Relaxed surfaces of Fe5Ni7 (P4/mmm)

Miller indices refer to the conventional cell with roughly a = 3.5 Å, c = 10.7 Å. A slab's termination, or an adsorbate's site, needn't be the most stable one. Unless it was free, the lattice is the bulk crystal's, which may come from another functional.

A (113) slab with N added as an adsorbate (Fe20NNi28, net moment 73.7 μB), relaxed in RPBE with the first 24 atoms held:
49
Lattice="5.0736 0 0 2.5368 13.2285 0 0 0 20.3878" pbc="T T F"
Fe 2.537 2.986 5.835
Fe 5.074 3 5.845
Fe 5.074 7.409 5.84
Ni 1.255 0.777 5.887
Ni 3.818 0.777 5.887
Ni 1.27 5.197 5.858
Ni 3.803 5.197 5.858
Fe 2.537 7.404 5.852
Ni 3.787 9.605 5.877
Ni 6.36 9.605 5.877
Ni 2.537 11.784 5.877
Fe 5.074 11.812 5.898
Fe 2.537 1.464 7.909
Fe 5.074 1.468 7.936
Ni 1.271 3.669 7.888
Ni 3.802 3.669 7.888
Fe 2.537 5.881 7.901
Fe 5.074 5.879 7.884
Ni 3.805 8.105 7.901
Ni 6.342 8.105 7.901
Fe 2.537 10.307 7.889
Ni 5.074 10.3 7.902
Ni 3.805 12.488 7.925
Ni 6.342 12.488 7.925
Fe 2.538 0.034 9.995
Fe 5.069 0.04 10.011
Ni 1.269 2.236 10.011
Ni 3.801 2.252 9.99
Fe 2.535 4.458 9.98
Fe 5.072 4.454 9.953
Ni 3.803 6.666 9.96
Ni 6.34 6.663 9.96
Fe 5.072 8.844 9.993
Ni 2.53 8.851 9.979
Ni 6.34 11.048 9.989
Ni 3.799 11.056 10.002
Ni 3.801 0.775 12.024
Fe 2.539 2.977 12.039
Fe 5.066 2.963 12.028
Ni 1.254 5.16 12.002
Ni 3.818 5.166 12
Fe 2.536 7.333 11.99
Ni 5.081 7.363 12.003
Ni 3.817 9.507 11.989
Ni 6.327 9.545 11.998
Ni 1.268 0.776 12.123
Fe 2.521 11.717 12.093
Fe 5.081 11.704 12.096
N 3.807 12.474 13.092

A (113) slab with O added as an adsorbate (Fe20Ni28O, net moment 75.2 μB), relaxed in RPBE with the first 24 atoms held:
49
Lattice="5.0736 0 0 2.5368 13.2285 0 0 0 20.3878" pbc="T T F"
Fe 2.537 2.986 5.835
Fe 5.074 3 5.845
Fe 5.074 7.409 5.84
Ni 1.255 0.777 5.887
Ni 3.818 0.777 5.887
Ni 1.27 5.197 5.858
Ni 3.803 5.197 5.858
Fe 2.537 7.404 5.852
Ni 3.787 9.605 5.877
Ni 6.36 9.605 5.877
Ni 2.537 11.784 5.877
Fe 5.074 11.812 5.898
Fe 2.537 1.464 7.909
Fe 5.074 1.468 7.936
Ni 1.271 3.669 7.888
Ni 3.802 3.669 7.888
Fe 2.537 5.881 7.901
Fe 5.074 5.879 7.884
Ni 3.805 8.105 7.901
Ni 6.342 8.105 7.901
Fe 2.537 10.307 7.889
Ni 5.074 10.3 7.902
Ni 3.805 12.488 7.925
Ni 6.342 12.488 7.925
Fe 2.536 0.037 9.977
Fe 5.068 0.039 9.994
Ni 1.269 2.261 10.022
Ni 3.801 2.259 10.027
Fe 5.075 4.449 9.957
Fe 2.532 4.453 9.978
Ni 6.34 6.647 9.979
Ni 3.804 6.666 9.954
Fe 5.071 8.847 9.994
Ni 2.532 8.85 9.982
Ni 3.801 11.048 9.985
Ni 6.339 11.043 9.981
Ni 1.266 0.67 12.008
Ni 3.8 0.696 12.017
Ni 3.811 5.19 11.955
Fe 2.534 7.371 11.984
Ni 5.063 7.386 11.999
Ni 3.821 9.547 12.007
Ni 6.321 9.547 12.007
Fe 2.528 11.724 12.049
Fe 5.075 11.729 12.034
Fe 2.554 2.897 12.117
Fe 5.049 2.882 12.114
Ni 1.265 5.209 12.071
O 1.259 3.678 13.221

A (113) slab with O added as an adsorbate (Fe20Ni28O, net moment 75.2 μB), relaxed in RPBE with the first 24 atoms held:
49
Lattice="5.0736 0 0 2.5368 13.2285 0 0 0 20.3878" pbc="T T F"
Fe 2.537 2.986 5.835
Fe 5.074 3 5.845
Fe 5.074 7.409 5.84
Ni 1.255 0.777 5.887
Ni 3.818 0.777 5.887
Ni 1.27 5.197 5.858
Ni 3.803 5.197 5.858
Fe 2.537 7.404 5.852
Ni 3.787 9.605 5.877
Ni 6.36 9.605 5.877
Ni 2.537 11.784 5.877
Fe 5.074 11.812 5.898
Fe 2.537 1.464 7.909
Fe 5.074 1.468 7.936
Ni 1.271 3.669 7.888
Ni 3.802 3.669 7.888
Fe 2.537 5.881 7.901
Fe 5.074 5.879 7.884
Ni 3.805 8.105 7.901
Ni 6.342 8.105 7.901
Fe 2.537 10.307 7.889
Ni 5.074 10.3 7.902
Ni 3.805 12.488 7.925
Ni 6.342 12.488 7.925
Fe 2.542 0.04 9.992
Fe 5.061 0.043 10.007
Ni 1.268 2.263 10.022
Ni 3.8 2.257 10.017
Fe 2.527 4.447 9.976
Fe 5.074 4.445 9.951
Ni 3.802 6.665 9.955
Ni 6.339 6.664 9.96
Ni 2.534 8.849 9.982
Fe 5.072 8.844 9.995
Ni 3.803 11.045 9.977
Ni 6.342 11.039 9.976
Ni 1.266 0.668 11.998
Ni 1.251 5.153 11.978
Ni 3.812 5.192 11.97
Fe 2.527 7.348 11.989
Ni 5.071 7.372 12.004
Ni 3.82 9.533 12.005
Ni 6.321 9.536 12.008
Fe 2.53 11.709 12.035
Fe 5.072 11.711 12.021
Ni 3.796 0.644 12.119
Fe 5.082 2.944 12.126
Fe 2.532 2.965 12.131
O 3.805 2.204 13.265
